Relaxed crystal structures

MnCoGe (Pnma), relaxed in PBE:
{"group": "Pnma", "cell": {"a": 5.828, "b": 3.78, "c": 7.066}, "sites": [["Mn", "4c", 0.0299, 0.25, 0.6903], ["Co", "4c", 0.1593, 0.25, 0.0596], ["Ge", "4c", 0.2603, 0.25, 0.3792]]}

MnCoRhGe (F-43m), relaxed in PBE:
{"group": "F-43m", "cell": {"a": 5.928}, "sites": [["Mn", "4a", 0, 0, 0], ["Ge", "4b", 0.5, 0.5, 0.5], ["Co", "4c", 0.25, 0.25, 0.25], ["Rh", "4d", 0.75, 0.75, 0.75]]}
